Trigonal Mn6Al2O from first principles

Mn6Al2O was built from Ti6Al2O (P-3m1; itself a constructed crystal) by replacing Ti by Mn.

Structure relaxed by r2SCAN in the program VASP. Also run on that structure: the hybrid HSE06 (VASP) and PBEsol+SOC (VASP). Relaxed separately: PBEsol (Quantum ESPRESSO).

Computing times, on virtual CPUs of a shared Intel Xeon server
Method | k-points | One run
r2SCAN (VASP) | 7×7×7 | not given
r2SCAN (GPAW) | 7×7×7 | 5.8 min on 8 CPUs
PBEsol (Quantum ESPRESSO) | 7×7×7 | not given
PBEsol+SOC (VASP) | 7×7×7 | not given
LAK (VASP) | 7×7×7 | not given
HSE12s (VASP) | 4×4×4 | not given
HSE06 (VASP) | 4×4×4 | not given
PBEsol+DMFT (w2dynamics) | 10×8×8 | not given
One run is the wall time to compute the 9-atom cell from scratch, at fixed geometry with those k-points, plus any analysis of its bands, orbitals and charges, which differs between methods. DMFT's k-points and times are for primitive cells, which can have fewer atoms, and one run covers its bands and all the iterations of its loop.

r2SCAN tends to overstate a metal's moments. The formation energy's elemental references include antiferromagnetic fcc Mn. The density of states is a broadened average over interpolated bands, and can be 20% or more from the value at the Fermi level itself. The spins were started parallel, and another order may lie lower.

Property | Method and value
Formation energy (eV/atom) | r2SCAN gives −0.452, PBEsol gives −0.294
Spin moment per atom (μB) | r2SCAN gives 2.32, HSE06 gives 2.57, PBEsol gives 1.02, PBEsol+SOC gives 1.98
Volume per atom (Å³) | r2SCAN gives 13.56, PBEsol gives 11.05
Density of states at E_F (states/eV per atom) | r2SCAN gives 0.60, PBEsol gives 1.04, PBEsol+SOC gives 0.88

It has no band gap in r2SCAN, and the states at the Fermi level are mainly Mn d. In GPAW, r2SCAN gives a formation energy of −0.409 eV/atom. The machine-learned potential MACE-MPA-0 disagrees on the volume per atom, giving 15.46 Å³. Dynamical mean-field theory (PBEsol+DMFT in w2dynamics; U = 6.8 eV and J = 0.76 eV on Mn d; a static U of 8 eV on O p) describes the paramagnet at 600 K. Such results depend on U and J, and some true Mott insulators stay metals. The paramagnet is a bad metal, in which d electrons of Mn scatter too strongly to form quasiparticles, so it has no mass enhancement. It has unscreened d moments of up to 3.4 μB.

At 0 K, the machine-learned potential MACE-MPA-0 finds no imaginary vibration in a supercell of 72 atoms.

The crystal is trigonal, P-3m1 (No. 164), with a = 5.607 Å, c = 4.483 Å. Its sites are O 1a (0, 0, 0); Al 2d (1/3, 2/3, 0.257); Mn 6i (0.3475, 0.1738, 0.257).